Relaxed structures: amorphous Si51B37P12 oxide

A learned potential made each cell by melting and quenching, and DFT then relaxed it at 0 K.

A cell of the glass, with its volume free (B14O67P4Si18), relaxed in r2SCAN+rVV10:
103
Lattice="11.2697 0 0 0 11.2697 0 0 0 11.2697" pbc="T T T"
O 8.563 5.729 0.008
O 9.954 3.444 0.114
Si 10.038 5.069 0.098
O 4.26 4.513 0.361
O 7.187 11.116 0.408
O 2.675 1.115 0.487
O 1.22 10.221 0.509
O 0.144 1.399 0.919
Si 4.141 1.416 1.07
Si 1.393 0.42 1.191
Si 10.086 2.263 1.236
B 8.292 11.233 1.207
O 8.871 1.21 1.261
O 10.774 5.695 1.386
B 4.39 4.079 1.635
O 4.13 2.782 1.934
O 8.721 10.154 1.939
O 4.522 0.2 2.087
O 10.077 3.063 2.618
O 4.778 4.934 2.616
O 9.862 7.837 2.714
O 1.692 0.2 2.768
Si 10.753 6.495 2.775
O 1.064 6.978 3.004
Si 9.623 9.418 3.071
O 11.061 10.154 3.102
B 4.641 0.204 3.421
B 1.009 10.578 3.575
O 3.401 7.445 3.715
O 5.705 8.373 3.839
O 10.301 5.41 3.894
O 5.146 1.386 3.989
Si 10.368 3.768 4.031
O 6.917 4.315 4.051
Si 5.38 4.842 4.097
P 2.04 6.992 4.208
O 4.35 10.429 4.219
O 0.503 3.263 4.532
B 4.693 7.497 4.52
O 8.937 9.518 4.53
O 2.095 5.515 4.673
O 1.577 10.173 4.723
O 5.173 6.209 4.844
P 5.394 9.449 4.95
O 9.15 3.281 5.018
O 4.652 3.598 5.002
P 5.194 2.177 5.286
Si 7.636 3.626 5.338
O 1.44 7.808 5.328
O 2.207 1.954 5.505
O 6.416 10.233 5.632
O 6.672 2.283 5.683
O 4.493 8.413 5.707
B 1.13 9.237 5.701
B 1.068 2.89 5.79
B 2.33 5.07 5.996
Si 9.573 9.907 5.976
O 9.595 0.266 6.09
O 11.054 9.306 6.067
B 2.937 1.356 6.403
O 4.37 1.498 6.391
O 1.718 4.012 6.494
O 7.435 4.514 6.627
O 0.078 2.311 6.665
O 3.23 5.837 6.698
O 2.004 9.413 6.949
O 8.464 6.599 7.027
Si 10.263 1.3 7.161
O 8.81 9.219 7.263
O 2.407 0.587 7.443
B 7.945 5.422 7.486
P 2.575 10.395 7.904
O 9.017 2.053 7.961
Si 8.97 7.802 8.02
O 4.096 10.248 8.082
O 10.95 0.307 8.29
Si 3.116 6.199 8.251
O 10.525 7.524 8.384
O 1.544 6.176 8.565
O 3.689 7.684 8.653
O 7.861 5.121 8.815
B 8.431 1.446 9.03
O 3.999 5.181 9.164
B 4.875 10.152 9.241
O 1.937 10.242 9.296
B 10.173 11.03 9.257
Si 0.317 6.809 9.358
O 8.072 7.641 9.395
O 5.898 11.001 9.366
O 8.944 0.264 9.552
O 7.315 1.866 9.695
Si 7.653 6.183 10.026
B 3.998 8.022 9.95
O 10.613 9.985 10.003
O 10.897 5.565 10.103
O 4.547 9.249 10.209
O 0.926 7.965 10.36
Si 0.852 9.57 10.366
Si 6.471 0.726 10.515
O 6.136 6.091 10.518
Si 4.583 5.685 10.599
O 3.851 7.104 10.959
O 5.215 1.51 11.161

A cell of the glass, with its volume free (B13O66P5Si17), relaxed in r2SCAN+rVV10:
101
Lattice="11.305 0 0 0 11.305 0 0 0 11.305" pbc="T T T"
O 5.761 2.299 0.246
O 4.814 4.62 0.178
O 1.288 0.868 0.448
Si 4.163 8.595 0.432
O 6.678 10.53 0.353
O 6.867 6.073 0.796
O 10.434 3.504 0.938
O 2.669 8.501 0.894
P 5.317 3.489 1.085
B 11.053 7.945 1.137
O 9.981 7.115 1.368
B 1.762 0.275 1.597
O 5.237 8.942 1.643
B 7.328 5.14 1.669
P 6.463 9.921 1.79
O 1.621 3.564 1.856
O 6.518 3.981 1.906
O 1.525 10.324 1.926
O 4.219 3.049 2.004
B 1.839 8.93 2.007
O 0.655 8.124 2.11
Si 0.037 3.668 2.255
O 8.465 5.187 2.337
O 2.522 1.089 2.433
O 7.646 9.33 2.379
O 5.819 11.183 2.515
Si 2.722 2.664 2.608
Si 9.775 6.134 2.621
O 11.024 5.131 2.855
O 11.048 2.489 3.331
O 2.673 8.651 3.266
B 5.647 0.011 3.876
O 9.429 6.848 4.032
O 2.733 3.086 4.146
O 4.786 0.958 4.341
B 11.256 1.996 4.596
O 0.25 0.648 4.708
P 2.305 8.42 4.711
O 6.337 10.48 4.702
O 4.942 4.411 4.776
O 7.122 5.943 4.965
O 1.9 7.012 5.016
O 1.228 9.472 5.133
Si 8.701 6.091 5.25
Si 3.548 3.779 5.368
O 3.569 8.847 5.54
O 9.319 4.646 5.579
O 2.648 0.33 5.73
O 11.171 2.757 5.721
Si 5.728 5.521 5.655
O 4.759 6.812 5.699
Si 1.169 11.035 5.654
Si 4.104 0.994 5.846
O 0.424 5.408 5.938
B 4.669 8.116 5.969
O 2.73 4.91 6.091
B 1.725 5.929 6.165
O 3.959 2.523 6.335
Si 10.733 4.218 6.307
Si 6.162 10.306 6.303
O 8.851 7.112 6.547
O 5.659 8.796 6.602
O 5.115 0.141 6.793
O 7.608 10.423 7.016
O 5.954 4.91 7.123
O 0.494 10.953 7.153
O 1.903 6.64 7.431
O 11.111 7.779 7.409
P 9.678 7.388 7.811
O 10.53 4.108 7.898
B 1.003 7.337 8.095
O 8.237 4.419 8.319
O 2.622 10.175 8.293
O 9.033 8.635 8.437
Si 6.682 4.554 8.505
Si 8.035 9.915 8.484
P 1.299 10.75 8.498
B 9.57 4.659 8.788
O 9.689 6.276 8.8
O 1.241 0.868 9.143
O 6.089 3.144 9.088
O 8.794 11.086 9.237
O 6.698 9.463 9.283
O 1.102 7.678 9.415
O 0.332 9.941 9.428
O 5.714 0.579 9.638
O 6.246 5.728 9.552
B 9.024 0.836 10.061
Si 6.446 1.942 10.071
B 0.45 8.695 10.058
O 9.742 4.348 10.173
O 8.02 1.74 10.336
O 0.456 3.03 10.343
Si 5.816 10.399 10.261
Si 0.492 1.426 10.493
O 10.245 0.985 10.602
O 4.399 9.758 10.621
B 10.645 3.664 10.88
Si 5.669 5.987 11.007
O 4.669 7.205 11.077
O 11.123 8.572 11.223
